Relaxed structures: Fm-3m TiC(100) on I4/mmm TiH2(101)

5 cells of TiC(100) on 6 of TiH2(101), with [011] along [010]; the film is strained by +4.4% and +3.0% in the plane and −1.5% along its normal. The learned potential PET-MAD placed the film on the substrate, for up to three pairs of terminations. DFT then relaxed up to 6 Å on each side of the interface, with the rest of the substrate held and the rest of the film rigid, and the same atoms of each slab alone.

The interface (30 C, 48 H and 54 Ti atoms), relaxed in r2SCAN+rVV10:
132
Lattice="1.6598 2.7287 0 -13.4583 8.1862 0 0 0 34.56" pbc="T T F"
H 0.512 1.544 6.667
H -3.974 4.272 6.667
H -0.901 4.272 6.667
H -8.46 7.001 6.667
H -5.388 7.001 6.667
H -9.874 9.73 6.667
Ti -0.996 2.461 7.451
Ti -5.482 5.189 7.451
Ti -2.409 5.189 7.451
Ti -9.968 7.918 7.451
Ti -6.895 7.918 7.451
Ti -11.381 10.647 7.451
H -2.529 3.393 8.043
H 0.544 3.393 8.043
H -7.016 6.122 8.043
H -3.943 6.122 8.043
H -11.502 8.85 8.043
H -8.429 8.85 8.043
H -1.061 2.504 9.294
H -5.547 5.233 9.294
H -2.474 5.233 9.294
H -10.033 7.962 9.294
H -6.96 7.962 9.294
H -11.446 10.69 9.294
Ti -2.594 3.441 9.949
Ti 0.479 3.441 9.949
Ti -7.08 6.169 9.949
Ti -4.007 6.169 9.949
Ti -11.566 8.898 9.949
Ti -8.493 8.898 9.949
H 0.359 1.643 10.565
H -4.127 4.372 10.565
H -1.054 4.372 10.565
H -8.613 7.101 10.565
H -5.54 7.101 10.565
H -10.026 9.829 10.565
H -5.718 3.543 11.816
H -2.669 3.472 11.827
H 0.401 3.45 11.845
H -10.216 6.235 11.87
H -7.108 6.314 11.855
H -11.655 8.911 11.87
Ti -4.165 4.462 12.438
Ti 0.266 1.656 12.5
Ti -1.135 4.395 12.454
Ti -7.221 4.551 12.477
Ti -8.663 7.183 12.527
Ti -10.13 9.841 12.533
H -4.246 2.65 13.04
H -1.263 2.592 13.087
H -5.647 5.483 13.093
H -8.743 5.388 13.178
H -10.232 8.022 13.18
H -11.654 10.78 13.168
H -5.608 3.731 14.026
H -1.342 4.325 14.306
H -3.941 4.506 14.273
H 0.141 1.755 14.416
H -7.101 4.602 14.404
H -8.64 7.156 14.424
H -10.271 9.779 14.456
Ti -1.575 2.51 14.993
Ti -4.269 2.81 14.988
Ti -5.323 5.444 15.022
Ti -10.354 7.751 15.135
Ti -8.542 5.479 15.225
Ti -13.413 8.239 15.17
H -2.826 3.822 15.528
H -0.022 3.402 15.555
H -6.858 6.344 15.591
H -8.677 8.647 15.583
H -11.737 9.067 15.582
C -5.581 3.79 16.649
C -2.777 2.278 17.146
C -0.074 0.58 17.309
Ti -3.351 4.358 17.33
C -8.28 5.516 17.332
C -10.831 7.321 17.35
Ti -0.518 2.866 17.429
Ti -6.205 6.145 17.413
Ti -8.766 7.845 17.478
Ti -11.386 9.382 17.499
Ti -2.822 2.289 19.446
C -3.38 4.465 19.381
C -6.044 6.079 19.438
Ti -0.119 0.664 19.5
C -0.643 2.86 19.453
Ti -5.552 3.892 19.505
Ti -8.239 5.569 19.502
Ti -10.885 7.24 19.519
C -8.726 7.771 19.501
C -11.416 9.398 19.507
C -2.842 2.297 21.55
C -5.527 3.912 21.541
C -0.141 0.667 21.593
Ti -0.656 2.845 21.591
Ti -3.341 4.46 21.585
C -8.207 5.558 21.591
Ti -6.058 6.11 21.599
C -10.899 7.217 21.607
Ti -8.733 7.756 21.609
Ti -11.421 9.4 21.612
Ti -0.143 0.657 23.716
Ti -2.834 2.294 23.716
C -0.656 2.838 23.723
Ti -5.526 3.931 23.716
C -3.348 4.475 23.723
Ti -8.218 5.569 23.716
C -6.04 6.112 23.723
Ti -10.909 7.206 23.716
C -8.731 7.75 23.723
C -11.423 9.387 23.723
C -0.143 0.655 25.846
C -2.835 2.293 25.846
Ti -0.657 2.84 25.835
C -5.527 3.93 25.846
Ti -3.348 4.478 25.835
C -8.218 5.567 25.846
Ti -6.04 6.115 25.835
C -10.91 7.205 25.846
Ti -8.732 7.752 25.835
Ti -11.423 9.389 25.835
Ti -0.141 0.656 27.887
Ti -2.833 2.294 27.887
Ti -5.525 3.931 27.887
Ti -8.216 5.568 27.887
Ti -10.908 7.205 27.887
C -0.657 2.84 27.976
C -3.349 4.477 27.976
C -6.04 6.114 27.976
C -8.732 7.752 27.976
C -11.424 9.389 27.976

The strained slab of Fm-3m TiC(100) alone (30 C and 30 Ti atoms), relaxed in r2SCAN+rVV10:
60
Lattice="1.6598 2.7287 0 -13.4583 8.1862 0 0 0 24" pbc="T T F"
C -0.109 0.672 6.675
C -2.801 2.31 6.675
C -5.493 3.947 6.675
C -8.184 5.584 6.675
C -10.876 7.222 6.675
Ti -0.624 2.855 6.767
Ti -3.316 4.492 6.767
Ti -6.008 6.13 6.767
Ti -8.699 7.767 6.767
Ti -11.391 9.404 6.767
Ti -0.109 0.672 8.819
Ti -2.8 2.31 8.819
C -0.625 2.855 8.799
Ti -5.492 3.947 8.819
C -3.316 4.492 8.799
Ti -8.184 5.584 8.819
C -6.008 6.13 8.799
Ti -10.875 7.221 8.819
C -8.7 7.767 8.799
C -11.391 9.404 8.799
C -0.109 0.671 10.924
C -2.8 2.309 10.924
Ti -0.624 2.855 10.937
C -5.492 3.946 10.924
Ti -3.316 4.492 10.937
C -8.184 5.583 10.924
Ti -6.007 6.13 10.937
C -10.875 7.22 10.924
Ti -8.699 7.767 10.937
Ti -11.391 9.404 10.937
Ti -0.109 0.672 13.064
Ti -2.801 2.31 13.064
C -0.623 2.853 13.07
Ti -5.493 3.947 13.064
C -3.314 4.491 13.07
Ti -8.184 5.584 13.064
C -6.006 6.128 13.07
Ti -10.876 7.221 13.064
C -8.698 7.765 13.07
C -11.389 9.403 13.07
C -0.11 0.671 15.194
C -2.802 2.308 15.194
Ti -0.623 2.856 15.183
C -5.493 3.946 15.194
Ti -3.315 4.493 15.183
C -8.185 5.583 15.194
Ti -6.007 6.13 15.183
C -10.877 7.22 15.194
Ti -8.698 7.768 15.183
Ti -11.39 9.405 15.183
Ti -0.108 0.672 17.235
Ti -2.8 2.309 17.235
Ti -5.491 3.946 17.235
Ti -8.183 5.584 17.235
Ti -10.875 7.221 17.235
C -0.624 2.855 17.323
C -3.315 4.492 17.323
C -6.007 6.13 17.323
C -8.698 7.767 17.323
C -11.39 9.404 17.323
